Relaxed structures from a DFT study of interstitial Ni inside the layer in free-standing monolayer 2H-WS2

They can include metastable forms and reference structures, such as a clean host or a free molecule. Learned potentials proposed many of the starting structures, and made any amorphous part.

A slab (NiS72W36, charge +2), relaxed in rev-vdW-DF2:
109
Lattice="19.0394 0 0 -9.5197 16.4886 0 0 0 19" pbc="T T F"
S -7.521 15.333 7.727
S -0.153 2.016 7.846
S 3.167 1.778 7.939
S 6.364 1.824 7.919
S 9.498 1.838 7.916
S 12.623 1.859 7.916
S 15.747 1.901 7.93
S 1.576 4.554 7.944
S 4.752 4.556 7.924
S 7.917 4.588 7.919
S 11.071 4.599 7.917
S 14.221 4.626 7.916
S -1.652 4.695 7.89
S 0.016 7.325 7.917
S 3.184 7.314 7.921
S 6.349 7.326 7.921
S 9.504 7.336 7.919
S 12.676 7.342 7.916
S -3.173 7.351 7.911
S -4.699 10.025 7.909
S -1.538 10.052 7.914
S 1.618 10.058 7.919
S 4.778 10.074 7.921
S 7.95 10.093 7.924
S 11.121 10.062 7.918
S -6.187 12.679 7.903
S -3.075 12.767 7.911
S 0.045 12.795 7.914
S 3.185 12.812 7.918
S 6.364 12.846 7.943
S 9.564 12.854 7.939
S -4.556 15.506 7.905
S -1.513 15.545 7.91
S 1.567 15.561 7.912
S 4.63 15.571 7.891
S 7.702 15.615 7.852
W 9.537 -0.001 9.499
W 12.623 0.016 9.498
W 15.646 0.013 9.497
W 18.377 0.392 9.496
W 1.524 2.701 9.498
W 4.763 2.717 9.498
W 7.925 2.757 9.499
W 11.058 2.769 9.499
W 14.19 2.799 9.498
W 17.331 2.934 9.498
W -0.029 5.507 9.498
W 3.174 5.482 9.498
W 6.334 5.491 9.499
W 9.497 5.508 9.499
W 12.65 5.526 9.499
W 15.816 5.549 9.498
W -4.751 8.229 9.499
W -1.569 8.238 9.499
W 1.603 8.23 9.499
W 4.77 8.238 9.499
W 11.094 8.244 9.499
W 7.93 8.255 9.499
W -6.275 10.903 9.498
W -3.115 10.949 9.499
W 0.039 10.97 9.499
W 3.194 10.985 9.499
W 6.36 10.998 9.499
W 9.547 11.002 9.498
W -7.734 13.549 9.499
W -4.634 13.666 9.499
W -1.521 13.711 9.499
W 1.601 13.728 9.499
W 4.738 13.759 9.499
W 7.942 13.815 9.498
Ni -8.418 15.844 9.501
W -6.086 16.409 9.499
W -3.062 16.47 9.499
S 3.166 1.778 11.058
S 6.364 1.825 11.079
S 9.499 1.838 11.081
S 12.624 1.859 11.081
S 15.747 1.9 11.065
S -0.153 2.015 11.149
S 1.575 4.554 11.053
S 4.752 4.556 11.073
S 7.917 4.588 11.079
S 11.071 4.6 11.08
S 14.221 4.626 11.081
S -1.652 4.694 11.106
S 0.016 7.324 11.08
S 3.184 7.314 11.077
S 6.349 7.326 11.077
S 9.504 7.336 11.079
S 12.676 7.342 11.081
S -3.174 7.351 11.086
S -4.699 10.025 11.088
S -1.539 10.052 11.084
S 1.618 10.058 11.079
S 4.778 10.074 11.077
S 7.95 10.093 11.073
S 11.121 10.062 11.078
S -6.187 12.678 11.094
S -3.075 12.767 11.086
S 0.045 12.795 11.084
S 3.185 12.813 11.08
S 6.364 12.846 11.054
S 9.563 12.854 11.058
S -4.556 15.506 11.093
S -1.513 15.545 11.088
S 1.567 15.561 11.086
S 4.631 15.572 11.105
S 7.702 15.615 11.142
S -7.518 15.331 11.273

A slab (NiS72W36, charge +1, net moment 1 μB), relaxed in rev-vdW-DF2:
109
Lattice="19.0394 0 0 -9.5197 16.4886 0 0 0 19" pbc="T T F"
S -7.512 15.331 7.719
S 3.165 1.771 7.945
S 6.36 1.826 7.92
S 9.502 1.84 7.915
S 12.627 1.858 7.915
S 15.747 1.902 7.93
S -0.145 2.008 7.858
S 1.574 4.559 7.942
S 4.753 4.558 7.923
S 7.918 4.587 7.918
S 11.071 4.601 7.917
S 14.224 4.625 7.915
S -1.649 4.684 7.895
S -3.171 7.347 7.91
S 0.018 7.324 7.917
S 3.185 7.313 7.92
S 6.349 7.328 7.92
S 9.507 7.339 7.918
S 12.678 7.341 7.915
S -4.694 10.022 7.906
S -1.536 10.049 7.911
S 1.62 10.058 7.917
S 4.779 10.075 7.92
S 7.949 10.095 7.923
S 11.119 10.069 7.92
S -6.182 12.674 7.901
S -3.073 12.767 7.91
S 0.049 12.795 7.911
S 3.186 12.812 7.917
S 6.358 12.846 7.941
S 9.568 12.865 7.945
S -4.546 15.506 7.901
S -1.506 15.544 7.906
S 1.572 15.562 7.91
S 4.639 15.576 7.895
S 7.708 15.61 7.857
W 9.54 0 9.496
W 12.626 0.016 9.497
W 15.658 0.022 9.499
W 18.402 0.367 9.501
W 1.521 2.716 9.499
W 4.758 2.723 9.497
W 7.927 2.755 9.496
W 11.063 2.771 9.496
W 14.186 2.803 9.498
W 17.33 2.918 9.499
W -0.028 5.508 9.498
W 3.174 5.481 9.498
W 6.336 5.493 9.497
W 9.496 5.511 9.496
W 12.652 5.524 9.496
W 15.819 5.547 9.497
W -4.749 8.228 9.496
W -1.567 8.235 9.496
W 1.605 8.231 9.497
W 4.768 8.24 9.497
W 11.098 8.248 9.496
W 7.932 8.256 9.497
W -6.267 10.9 9.496
W -3.111 10.947 9.495
W 0.041 10.969 9.496
W 3.194 10.984 9.497
W 6.36 11 9.498
W 9.541 11.009 9.497
W -7.72 13.551 9.498
W -4.632 13.667 9.495
W -1.515 13.71 9.495
W 1.605 13.729 9.496
W 4.736 13.76 9.498
W 7.927 13.814 9.499
Ni -8.387 15.838 9.502
W -6.073 16.401 9.498
W -3.053 16.467 9.496
S 3.166 1.771 11.052
S 6.362 1.825 11.073
S 9.502 1.84 11.077
S 12.626 1.859 11.08
S 15.746 1.902 11.068
S -0.145 2.01 11.143
S 1.575 4.561 11.055
S 4.753 4.558 11.071
S 7.918 4.587 11.075
S 11.071 4.602 11.076
S 14.224 4.626 11.08
S -1.65 4.686 11.102
S -3.172 7.349 11.083
S 0.017 7.325 11.078
S 3.185 7.313 11.074
S 6.349 7.328 11.073
S 9.507 7.339 11.075
S 12.678 7.341 11.077
S -4.693 10.022 11.085
S -1.536 10.05 11.08
S 1.619 10.058 11.076
S 4.779 10.074 11.074
S 7.95 10.094 11.071
S 11.121 10.068 11.073
S -6.179 12.673 11.091
S -3.072 12.767 11.08
S 0.048 12.795 11.08
S 3.184 12.812 11.078
S 6.357 12.845 11.056
S 9.569 12.863 11.051
S -4.544 15.504 11.091
S -1.506 15.543 11.085
S 1.57 15.562 11.083
S 4.637 15.576 11.102
S 7.707 15.609 11.143
S -7.508 15.328 11.281

A slab (NiS72W36), relaxed in r2SCAN+rVV10:
109
Lattice="19.0199 0 0 -9.5099 16.4717 0 0 0 19" pbc="T T F"
S -7.513 15.317 7.711
S 6.346 1.823 7.934
S 9.491 1.837 7.927
S 12.617 1.854 7.925
S 15.736 1.895 7.935
S -0.135 1.991 7.867
S 1.568 4.561 7.946
S 4.742 4.554 7.933
S 7.906 4.581 7.93
S 11.059 4.596 7.928
S 14.212 4.616 7.925
S -1.644 4.666 7.909
S -3.167 7.335 7.921
S 0.016 7.318 7.926
S 3.179 7.306 7.931
S 6.338 7.321 7.932
S 9.495 7.333 7.93
S 12.664 7.332 7.927
S -4.688 10.009 7.918
S -1.535 10.038 7.923
S 1.615 10.048 7.927
S 4.772 10.065 7.931
S 7.937 10.087 7.933
S 11.103 10.063 7.934
S -6.177 12.66 7.915
S -3.072 12.754 7.923
S 0.048 12.781 7.923
S 3.18 12.799 7.926
S 6.343 12.833 7.945
S -4.544 15.49 7.915
S -1.504 15.527 7.919
S 1.574 15.546 7.921
S 4.647 15.561 7.909
S 7.718 15.593 7.867
S 3.15 1.764 7.962
S 9.557 12.861 7.962
W 12.619 0.014 9.493
W 15.666 0.025 9.493
W 18.442 0.334 9.494
W 1.498 2.728 9.495
W 4.741 2.724 9.495
W 7.916 2.75 9.494
W 11.054 2.766 9.493
W 14.177 2.795 9.493
W 17.321 2.891 9.493
W -0.026 5.505 9.494
W 3.165 5.477 9.495
W 6.325 5.486 9.495
W 9.484 5.505 9.494
W 12.641 5.515 9.493
W 15.807 5.535 9.493
W -4.742 8.216 9.494
W -1.565 8.225 9.494
W 1.601 8.224 9.494
W 4.759 8.233 9.494
W 7.921 8.25 9.494
W 11.086 8.24 9.494
W -6.257 10.888 9.494
W -3.107 10.933 9.494
W 0.039 10.958 9.494
W 3.188 10.973 9.494
W 6.349 10.991 9.495
W 9.521 11.003 9.495
W -7.711 13.532 9.497
W -4.629 13.653 9.495
W -1.513 13.695 9.494
W 1.603 13.714 9.494
W 4.728 13.741 9.494
W 7.895 13.81 9.495
Ni -8.34 15.793 9.502
W -6.067 16.382 9.497
W -3.05 16.445 9.495
W 0.022 16.47 9.494
S 3.15 1.765 11.03
S 1.567 4.561 11.044
S 6.343 12.833 11.043
S 9.556 12.86 11.03
S 6.347 1.823 11.055
S 9.492 1.837 11.06
S 12.618 1.854 11.062
S 15.736 1.896 11.051
S -0.137 1.991 11.121
S 4.742 4.554 11.056
S 7.907 4.581 11.058
S 11.059 4.595 11.059
S 14.212 4.616 11.062
S -1.644 4.666 11.078
S -3.167 7.334 11.066
S 0.015 7.318 11.062
S 3.178 7.306 11.058
S 6.338 7.321 11.056
S 9.495 7.333 11.058
S 12.665 7.331 11.06
S -4.688 10.008 11.069
S -1.535 10.038 11.065
S 1.615 10.048 11.06
S 4.771 10.065 11.058
S 7.936 10.087 11.056
S 11.104 10.062 11.055
S -6.175 12.658 11.076
S -3.071 12.753 11.065
S 0.048 12.781 11.065
S 3.179 12.799 11.062
S -4.542 15.489 11.076
S -1.503 15.527 11.069
S 1.574 15.546 11.066
S 4.647 15.562 11.078
S 7.717 15.594 11.121
S -7.507 15.314 11.289

A slab (NiS72W36, net moment 2 μB), relaxed in rev-vdW-DF2:
109
Lattice="19.0394 0 0 -9.5197 16.4886 0 0 0 19" pbc="T T F"
S 0.103 2.292 7.478
S 7.652 15.279 7.562
S 15.958 1.774 7.722
S -1.593 4.813 7.707
S 4.613 15.479 7.747
S 9.495 1.825 7.847
S 12.678 1.814 7.778
S 11.089 4.582 7.822
S 14.279 4.601 7.766
S 12.683 7.348 7.837
S -3.184 7.41 7.821
S 0.025 7.415 7.846
S 1.536 15.548 7.84
S 6.33 1.827 7.908
S 4.768 4.568 7.914
S 7.92 4.576 7.88
S 1.654 4.695 7.854
S 6.346 7.32 7.907
S 9.51 7.327 7.877
S 3.195 7.353 7.901
S 4.753 10.048 7.906
S -4.765 10.109 7.873
S -1.59 10.115 7.869
S 1.586 10.089 7.886
S 7.939 10.057 7.912
S 11.106 10.074 7.899
S 6.289 12.714 7.858
S -3.194 12.842 7.91
S -0.022 12.823 7.876
S 3.133 12.777 7.864
S 9.585 12.799 7.944
S -1.615 15.565 7.883
S 3.194 1.76 7.959
S -6.362 12.852 7.977
S -4.815 15.573 7.994
S -8.121 15.658 8.264
W 18.28 0.509 8.658
W -1.546 3 9.228
W 14.309 2.735 9.302
W 6.208 16.346 9.278
W 9.512 -0.001 9.431
W 11.118 2.74 9.383
W 1.61 2.834 9.382
W 9.527 5.485 9.435
W 12.703 5.488 9.376
W -3.182 5.551 9.356
W -0.009 5.576 9.39
W 11.111 8.226 9.448
W -4.766 8.257 9.42
W -1.588 8.277 9.426
W 7.895 13.625 9.399
W 1.57 13.733 9.44
W 4.714 13.715 9.414
W 3.148 16.472 9.379
W 6.368 0.001 9.492
W 4.764 2.745 9.504
W 7.941 2.745 9.455
W 3.192 5.53 9.477
W 6.354 5.49 9.479
W 4.765 8.239 9.492
W 7.937 8.224 9.477
W 1.593 8.271 9.464
W -3.172 10.997 9.464
W -0.004 11.002 9.46
W 3.163 10.981 9.471
W 6.331 10.957 9.482
W 9.528 10.961 9.497
W 12.704 10.964 9.484
W -4.739 13.723 9.538
W -1.586 13.74 9.47
W -7.897 13.68 9.641
W -6.313 16.456 9.674
Ni -8.975 16.257 10.338
S 15.932 1.816 10.785
S -0.072 1.904 10.785
S 7.932 15.57 10.808
S 12.75 1.843 10.919
S 14.302 4.538 10.909
S 9.561 1.836 10.998
S 1.555 4.622 10.995
S 7.962 4.572 11.033
S 11.143 4.559 10.97
S -1.611 4.652 10.954
S -3.183 7.332 10.979
S 9.539 7.297 11.03
S 12.711 7.287 10.99
S -0.014 7.355 11.011
S -4.742 10.042 11.036
S -1.586 10.075 11.031
S 1.574 10.088 11.048
S 0.006 12.829 11.038
S 3.156 12.827 11.024
S 6.31 12.819 11.019
S -1.549 15.575 11.043
S 1.592 15.584 10.994
S 4.723 15.565 10.982
S 6.375 1.841 11.061
S 3.139 1.896 11.085
S 4.767 4.59 11.063
S 3.165 7.345 11.062
S 6.358 7.314 11.062
S 7.93 10.045 11.062
S 11.119 10.027 11.056
S 4.746 10.07 11.066
S -6.274 12.711 11.124
S -3.133 12.8 11.072
S 9.461 12.781 11.084
S -4.634 15.554 11.129
S -7.529 15.311 11.522
